Relaxed structures from a DFT study of Ge on Si's site next to interstitial N in Si (Fd-3m)

They can include metastable forms, forms that only their symmetry keeps from distorting, and reference structures, such as a clean host or a free molecule. Many lattices were held, and may come from another functional. Learned potentials proposed many of the starting structures, and made any amorphous part.

A supercell with the defect (1 Ge, 1 N and 63 Si atoms, charge +1), relaxed in r2SCAN:
65
Lattice="10.8884 0 0 0 0 10.8885 0 -10.8885 0" pbc="T T T"
Si 0.69 -10.254 0.69
Si 3.451 -7.502 0.684
Si 8.852 -7.483 0.672
Si 0.675 -4.773 0.677
Si 6.109 -4.729 0.661
Si 8.808 -2.023 0.663
Si 6.225 -10.096 0.867
Si 3.277 -2.158 0.872
Si 10.233 -8.845 2.015
Si 2.045 -6.153 2.014
Si 7.49 -6.095 2.009
Si 10.179 -3.403 2.01
Si 4.762 -8.789 2.142
Si 4.774 -3.458 2.124
Si 1.981 -0.68 2.141
Si 7.535 -0.692 2.124
Si 3.397 -10.207 3.439
Si 8.896 -10.188 3.417
Si 0.684 -7.491 3.395
Si 6.159 -7.434 3.424
Si 3.38 -4.822 3.416
Si 8.848 -4.766 3.394
Si 0.621 -2.076 3.424
Si 6.128 -2.052 3.436
Si 7.536 -8.805 4.738
Si 2.004 -3.448 4.732
Si 2.033 -8.839 4.774
Si 4.767 -6.129 4.774
Si 10.213 -6.126 4.754
Si 7.499 -3.416 4.771
Si 4.768 -0.681 4.771
Si 10.207 -0.683 4.774
Si 0.664 -10.207 6.117
Si 6.169 -10.175 6.059
Si 3.394 -7.476 6.119
Si 8.869 -7.472 6.144
Si 0.668 -4.782 6.139
Si 6.135 -4.789 6.114
Si 3.369 -2.088 6.052
Si 8.866 -2.058 6.118
Si 4.824 -8.797 7.408
Si 4.724 -3.447 7.407
Si 2.008 -0.738 7.406
Si 7.544 -0.636 7.408
Si 10.221 -8.847 7.495
Si 2.047 -6.129 7.493
Si 7.496 -6.115 7.495
Si 10.207 -3.407 7.496
Si 3.601 -10.396 8.569
Si 5.985 -1.894 8.593
Si 8.856 -10.212 8.85
Si 0.733 -7.532 8.846
Si 6.129 -7.481 8.848
Si 3.409 -4.768 8.848
Si 0.68 -2.042 8.85
Si 8.791 -4.703 8.861
N 4.788 -0.698 9.13
Ge 2.205 -9.015 10.184
Si 7.491 -8.846 10.195
Si 4.773 -6.12 10.205
Si 10.21 -6.123 10.194
Si 2.038 -3.411 10.199
Si 7.342 -3.256 10.171
Si 10.207 -0.688 10.208
Si 4.723 -0.669 10.825

A supercell with the defect (1 Ge, 1 N and 63 Si atoms, charge +1), relaxed in HSE06:
65
Lattice="10.8884 0 0 0 0 10.8885 0 -10.8885 0" pbc="T T T"
Si 0.69 -10.254 0.691
Si 3.452 -7.501 0.685
Si 8.852 -7.483 0.672
Si 0.674 -4.774 0.677
Si 6.109 -4.728 0.663
Si 8.808 -2.023 0.663
Si 6.23 -10.092 0.87
Si 3.272 -2.162 0.876
Si 10.234 -8.844 2.015
Si 2.045 -6.153 2.013
Si 7.491 -6.094 2.008
Si 10.178 -3.403 2.008
Si 4.762 -8.788 2.142
Si 4.774 -3.457 2.125
Si 1.98 -0.68 2.142
Si 7.535 -0.692 2.123
Si 3.397 -10.208 3.439
Si 8.897 -10.188 3.416
Si 0.684 -7.49 3.395
Si 6.158 -7.433 3.424
Si 3.38 -4.823 3.416
Si 8.848 -4.766 3.394
Si 0.619 -2.076 3.423
Si 6.127 -2.05 3.437
Si 7.537 -8.805 4.736
Si 2.003 -3.449 4.729
Si 2.033 -8.839 4.773
Si 4.767 -6.129 4.775
Si 10.213 -6.125 4.754
Si 7.499 -3.415 4.77
Si 4.768 -0.681 4.772
Si 10.206 -0.683 4.774
Si 3.367 -2.09 6.05
Si 0.665 -10.207 6.117
Si 6.17 -10.174 6.058
Si 3.395 -7.477 6.119
Si 8.869 -7.472 6.143
Si 0.668 -4.782 6.139
Si 6.135 -4.788 6.114
Si 8.865 -2.057 6.118
Si 4.825 -8.798 7.407
Si 4.723 -3.446 7.406
Si 2.008 -0.739 7.403
Si 7.543 -0.635 7.408
Si 10.221 -8.846 7.493
Si 2.047 -6.129 7.492
Si 7.496 -6.115 7.494
Si 10.207 -3.406 7.495
Si 3.603 -10.401 8.566
Si 5.982 -1.892 8.593
Si 8.856 -10.212 8.849
Si 0.734 -7.533 8.846
Si 6.129 -7.48 8.848
Si 3.409 -4.769 8.848
Si 0.679 -2.042 8.849
Si 8.79 -4.703 8.862
N 4.788 -0.7 9.14
Ge 2.21 -9.018 10.183
Si 7.493 -8.844 10.193
Si 4.774 -6.119 10.205
Si 10.21 -6.123 10.193
Si 2.036 -3.412 10.197
Si 7.34 -3.255 10.171
Si 10.207 -0.687 10.208
Si 4.725 -0.671 10.831

A supercell with the defect (1 Ge, 1 N and 63 Si atoms, charge +1), relaxed in PBEsol:
65
Lattice="10.8884 0 0 0 0 10.8885 0 -10.8885 0" pbc="T T T"
Si 0.694 -10.253 0.688
Si 3.453 -7.508 0.682
Si 8.852 -7.482 0.671
Si 0.674 -4.774 0.676
Si 6.11 -4.726 0.66
Si 8.804 -2.021 0.661
Si 6.233 -10.09 0.867
Si 3.268 -2.17 0.88
Si 10.236 -8.844 2.011
Si 2.045 -6.156 2.01
Si 7.489 -6.093 2.006
Si 10.175 -3.402 2.004
Si 4.763 -8.789 2.146
Si 4.776 -3.461 2.129
Si 1.978 -0.679 2.145
Si 7.534 -0.693 2.127
Si 3.398 -10.209 3.44
Si 8.898 -10.186 3.414
Si 0.684 -7.49 3.394
Si 6.162 -7.433 3.425
Si 3.378 -4.828 3.416
Si 8.848 -4.765 3.392
Si 0.616 -2.078 3.422
Si 6.125 -2.049 3.438
Si 7.543 -8.802 4.739
Si 2.001 -3.451 4.729
Si 2.033 -8.839 4.772
Si 4.767 -6.132 4.775
Si 10.212 -6.125 4.752
Si 7.499 -3.415 4.77
Si 4.767 -0.681 4.778
Si 10.204 -0.683 4.773
Si 0.661 -10.206 6.114
Si 6.172 -10.173 6.06
Si 3.39 -7.475 6.12
Si 8.873 -7.468 6.149
Si 0.667 -4.783 6.141
Si 6.136 -4.791 6.113
Si 3.367 -2.091 6.05
Si 8.866 -2.061 6.119
Si 4.827 -8.79 7.406
Si 4.723 -3.451 7.407
Si 2.003 -0.74 7.402
Si 7.55 -0.633 7.409
Si 10.226 -8.844 7.498
Si 2.045 -6.129 7.496
Si 7.499 -6.111 7.499
Si 10.207 -3.408 7.498
Si 3.601 -10.395 8.561
Si 5.985 -1.892 8.589
Si 6.13 -7.476 8.849
Si 3.41 -4.77 8.849
Si 8.86 -10.211 8.85
Si 0.74 -7.536 8.854
Si 8.787 -4.697 8.868
Si 0.678 -2.041 8.85
N 4.784 -0.7 9.124
Ge 2.219 -9.028 10.179
Si 7.494 -8.842 10.19
Si 4.773 -6.12 10.207
Si 10.21 -6.123 10.192
Si 2.035 -3.414 10.196
Si 7.332 -3.246 10.168
Si 10.207 -0.687 10.21
Si 4.72 -0.674 10.835

A supercell with the defect (1 Ge, 1 N and 63 Si atoms, charge +1), relaxed in RPBE:
65
Lattice="10.8884 0 0 0 0 10.8885 0 -10.8885 0" pbc="T T T"
Si 0.688 -10.256 0.692
Si 3.455 -7.5 0.686
Si 8.851 -7.482 0.67
Si 0.674 -4.774 0.674
Si 6.111 -4.726 0.66
Si 8.805 -2.022 0.661
Si 6.232 -10.089 0.87
Si 3.268 -2.167 0.879
Si 10.233 -8.843 2.013
Si 2.044 -6.153 2.012
Si 7.49 -6.094 2.006
Si 10.176 -3.403 2.005
Si 4.762 -8.788 2.146
Si 4.776 -3.459 2.127
Si 1.978 -0.68 2.146
Si 7.533 -0.693 2.125
Si 3.398 -10.208 3.44
Si 8.896 -10.186 3.414
Si 0.684 -7.489 3.394
Si 6.161 -7.433 3.425
Si 3.378 -4.824 3.416
Si 8.849 -4.766 3.392
Si 0.617 -2.079 3.423
Si 6.126 -2.049 3.438
Si 7.54 -8.803 4.739
Si 2.001 -3.45 4.731
Si 2.032 -8.839 4.773
Si 4.766 -6.131 4.774
Si 10.213 -6.125 4.753
Si 7.499 -3.416 4.769
Si 4.767 -0.681 4.776
Si 10.205 -0.683 4.772
Si 0.662 -10.205 6.115
Si 6.172 -10.174 6.059
Si 3.391 -7.474 6.119
Si 8.871 -7.469 6.146
Si 0.667 -4.783 6.141
Si 6.136 -4.791 6.112
Si 3.368 -2.09 6.051
Si 8.868 -2.061 6.116
Si 4.827 -8.791 7.405
Si 4.724 -3.452 7.406
Si 2.003 -0.739 7.402
Si 7.55 -0.636 7.407
Si 10.222 -8.845 7.496
Si 2.045 -6.129 7.495
Si 7.498 -6.112 7.498
Si 10.207 -3.408 7.498
Si 3.6 -10.394 8.563
Si 5.996 -1.904 8.591
Si 8.859 -10.212 8.85
Si 0.733 -7.531 8.849
Si 6.131 -7.477 8.849
Si 3.41 -4.77 8.849
Si 0.679 -2.041 8.85
Si 8.789 -4.699 8.868
N 4.792 -0.703 9.127
Ge 2.214 -9.023 10.182
Si 7.493 -8.844 10.192
Si 4.775 -6.119 10.206
Si 10.208 -6.123 10.191
Si 2.036 -3.413 10.197
Si 7.338 -3.253 10.169
Si 10.205 -0.689 10.21
Si 4.718 -0.667 10.838
